Relaxed surfaces of RbZr4N5 (R-3m)

Miller indices refer to the conventional cell with roughly a = 3.3 Å, c = 44.1 Å. A slab's termination, or an adsorbate's site, needn't be the most stable one. Unless it was free, the lattice is the bulk crystal's, which may come from another functional.

A (0001) slab (10 N, 2 Rb and 8 Zr atoms), relaxed in r2SCAN:
20
Lattice="3.2842 0 0 0 5.6885 0 0 0 30.5613" pbc="T T F"
Rb 0 0.093 8.058
N 1.642 4.769 10.242
N 0 1.869 10.298
Zr 0 3.779 11.137
Zr 1.642 0.958 11.23
N 1.642 2.857 12.663
N 0 5.678 12.687
Zr 0 1.902 14.003
Zr 1.642 4.734 13.986
N 1.642 0.948 15.281
N 0 3.792 15.281
Zr 1.642 2.85 16.575
Zr 0 5.683 16.558
N 0 1.906 17.874
N 1.642 4.728 17.899
Zr 1.642 0.938 19.332
Zr 0 3.806 19.424
N 0 0.027 20.263
N 1.642 2.816 20.319
Rb 0 1.804 22.503

A (1 0 -1 10) slab (25 N, 5 Rb and 20 Zr atoms), relaxed in r2SCAN:
50
Lattice="3.2842 0 0 0 17.4596 0 0 0 26.3561" pbc="T T F"
Rb 1.642 6.584 7.745
N 0 9.226 7.97
Zr 1.642 10.414 8.265
N 0 12.32 8.392
N 0 15.366 8.472
N 0 1.088 8.581
Zr 1.642 13.798 8.554
N 0 4.078 8.747
Zr 1.642 16.958 8.718
Zr 1.642 2.717 8.757
N 1.642 10.609 10.368
Rb 0 8.131 10.629
Zr 0 11.918 10.674
N 1.642 13.67 10.678
Zr 0 15.351 10.82
Zr 0 1.003 10.924
N 1.642 2.694 10.892
Zr 0 4.482 10.87
N 1.642 16.909 10.88
N 1.642 5.772 11.13
N 0 12.185 12.793
Zr 1.642 13.51 13.07
Zr 1.642 16.844 13.112
N 0 1.008 13.178
Zr 1.642 2.631 13.244
N 0 4.261 13.196
Rb 1.642 9.737 13.178
N 0 15.214 13.16
Zr 1.642 5.964 13.286
N 0 7.29 13.563
N 1.642 13.703 15.226
Zr 0 1.012 15.432
N 1.642 2.566 15.476
Zr 0 4.124 15.536
Zr 0 14.992 15.486
N 1.642 16.781 15.464
N 1.642 5.804 15.678
Zr 0 7.557 15.682
Rb 0 11.344 15.727
N 1.642 8.865 15.988
Zr 1.642 2.517 17.638
N 0 15.397 17.609
Zr 1.642 16.757 17.599
N 0 0.927 17.775
Zr 1.642 5.677 17.802
N 0 4.109 17.884
N 0 7.155 17.964
Zr 1.642 9.061 18.092
N 0 10.249 18.386
Rb 1.642 12.891 18.611
